Relaxed crystal structures

Si3B10C (Cm), relaxed in r2SCAN+rVV10:
{"group": "Cm", "cell": {"a": 8.754, "b": 6.176, "c": 5.446, "beta": 114.32}, "sites": [["Si", "2a", 0.003, 0, 0.635], ["C", "2a", 0.9655, 0, 0.2659], ["Si", "2a", 0.3801, 0, 0.5891], ["Si", "2a", 0.5741, 0, 0.3958], ["B", "4b", 0.1561, 0.1659, 0.9907], ["B", "4b", 0.8121, 0.1534, -0.001], ["B", "4b", 0.9299, 0.2373, 0.8149], ["B", "4b", 0.0301, 0.2332, 0.1674], ["B", "2a", 0.1643, 0, 0.2634], ["B", "2a", 0.7951, 0, 0.7138]]}

Be2SiC2 (P-4m2), relaxed in r2SCAN+rVV10:
{"group": "P-4m2", "cell": {"a": 3.006, "c": 4.477}, "sites": [["Si", "1a", 0, 0, 0], ["Be", "1c", 0.5, 0.5, 0.5], ["Be", "1d", 0, 0, 0.5], ["C", "2g", 0, 0.5, 0.261]]}

SiB4 (Cmc21), relaxed in r2SCAN+rVV10:
{"group": "Cmc2_1", "cell": {"a": 6.034, "b": 11.239, "c": 8.333}, "sites": [["B", "8b", 0.1574, 0.7054, 0.169], ["B", "8b", 0.1536, 0.7861, 0.8383], ["B", "8b", 0.2359, 0.8269, 0.0353], ["B", "8b", 0.2348, 0.6681, 0.9707], ["B", "4a", 0, 0.8394, 0.1574], ["B", "4a", 0, 0.6432, 0.8481], ["B", "4a", 0, 0.8966, 0.9541], ["B", "4a", 0, 0.595, 0.058], ["Si", "4a", 0, 0.9254, 0.3709], ["Si", "4a", 0, 0.581, 0.6157], ["Si", "4a", 0, 0.8971, 0.6512]]}

AlSi5B23 (P1), relaxed in r2SCAN+rVV10:
{"group": "P1", "cell": {"a": 6.266, "b": 6.27, "c": 8.377, "alpha": 89.46, "beta": 89.22, "gamma": 120.87}, "sites": [["Al", "1a", 0.8296, 0.1662, 0.6604], ["Si", "1a", 0.2191, 0.1032, 0.1831], ["Si", "1a", 0.8386, 0.1753, 0.3747], ["Si", "1a", 0.1707, 0.8347, 0.6111], ["Si", "1a", 0.6665, 0.3299, 0.8937], ["Si", "1a", 0.3306, 0.6546, 0.1105], ["B", "1a", 0.8714, 0.781, 0.1647], ["B", "1a", 0.1159, 0.1914, 0.8329], ["B", "1a", 0.8049, 0.881, 0.8348], ["B", "1a", 0.15, 0.3074, 0.0257], ["B", "1a", 0.6835, 0.8382, 0.0325], ["B", "1a", 0.3089, 0.1348, 0.9523], ["B", "1a", 0.8443, 0.6795, 0.9658], ["B", "1a", 0.8913, 0.0879, 0.149], ["B", "1a", 0.0992, 0.8876, 0.8398], ["B", "1a", 0.8473, 0.1465, 0.947], ["B", "1a", 0.1448, 0.8198, 0.0412], ["B", "1a", 0.6163, 0.6996, 0.669], ["B", "1a", 0.3054, 0.3869, 0.6709], ["B", "1a", 0.7041, 0.6195, 0.3339], ["B", "1a", 0.4149, 0.3256, 0.3495], ["B", "1a", 0.8209, 0.6642, 0.5317], ["B", "1a", 0.3574, 0.1937, 0.5399], ["B", "1a", 0.6552, 0.8152, 0.4703], ["B", "1a", 0.1961, 0.3511, 0.4739], ["B", "1a", 0.6116, 0.404, 0.6551], ["B", "1a", 0.4019, 0.6063, 0.3471], ["B", "1a", 0.6681, 0.3605, 0.4529], ["B", "1a", 0.3493, 0.6537, 0.5582]]}

Si5B24 (P1), relaxed in r2SCAN+rVV10:
{"group": "P1", "cell": {"a": 6.294, "b": 6.316, "c": 8.248, "alpha": 88.2, "beta": 89.77, "gamma": 120.22}, "sites": [["B", "1a", 0.005, 0.015, 0.51], ["Si", "1a", 0.3622, 0.1802, 0.0975], ["Si", "1a", 0.989, 0.257, 0.3039], ["Si", "1a", 0.3282, 0.9294, 0.5303], ["Si", "1a", 0.8184, 0.4194, 0.8041], ["Si", "1a", 0.4774, 0.7358, 0.0128], ["B", "1a", 1.0169, 0.8646, 0.0744], ["B", "1a", 0.2669, 0.2878, 0.7429], ["B", "1a", 0.9728, 0.994, 0.7353], ["B", "1a", 0.2928, 0.3885, -0.0599], ["B", "1a", 0.8319, 0.9295, -0.0623], ["B", "1a", 0.4597, 0.2238, 0.8665], ["B", "1a", 0.9917, 0.7681, 0.8738], ["B", "1a", 1.0359, 0.1688, 0.0644], ["B", "1a", 0.2518, 0.979, 0.7562], ["B", "1a", 0.9973, 0.2408, 0.8566], ["B", "1a", 0.2891, 0.903, -0.0432], ["B", "1a", 0.7352, 0.7594, 0.5795], ["B", "1a", 0.453, 0.4711, 0.5858], ["B", "1a", 0.8427, 0.6902, 0.2395], ["B", "1a", 0.5642, 0.4036, 0.261], ["B", "1a", 0.953, 0.7367, 0.4421], ["B", "1a", 0.516, 0.2826, 0.4576], ["B", "1a", 0.7778, 0.8809, 0.3707], ["B", "1a", 0.3465, 0.428, 0.3853], ["B", "1a", 0.7563, 0.4887, 0.5759], ["B", "1a", 0.541, 0.6766, 0.2491], ["B", "1a", 0.8172, 0.44, 0.3697], ["B", "1a", 0.4761, 0.7225, 0.461]]}

AlSi5B23 (Cm), relaxed in r2SCAN+rVV10:
{"group": "Cm", "cell": {"a": 10.975, "b": 6.15, "c": 8.337, "beta": 90.85}, "sites": [["Al", "2a", 0, 0, 0], ["Si", "2a", 0.0007, 0, 0.7129], ["Si", "2a", 0.2945, 0, 0.1719], ["Si", "2a", 0.3453, 0, 0.9121], ["Si", "2a", 0.5028, 0, 0.4567], ["Si", "2a", 0.8373, 0, 0.2416], ["B", "2a", 0.0197, 0, 0.2871], ["B", "2a", 0.0753, 0, 0.4925], ["B", "2a", 0.3233, 0, 0.4117], ["B", "2a", 0.5235, 0, 0.8883], ["B", "2a", 0.5718, 0, 0.6837], ["B", "2a", 0.7756, 0, 0.9938], ["B", "2a", 0.8223, 0, 0.7854], ["B", "4b", 0.0908, 0.2362, 0.3751], ["B", "4b", 0.0932, 0.2673, 0.8081], ["B", "4b", 0.127, 0.1651, 0.1774], ["B", "4b", 0.1304, 0.3447, 0.0077], ["B", "4b", 0.212, 0.3442, 0.6708], ["B", "4b", 0.2126, 0.1588, 0.5138], ["B", "4b", 0.2484, 0.2385, 0.3185], ["B", "4b", 0.2497, 0.2692, 0.8698]]}
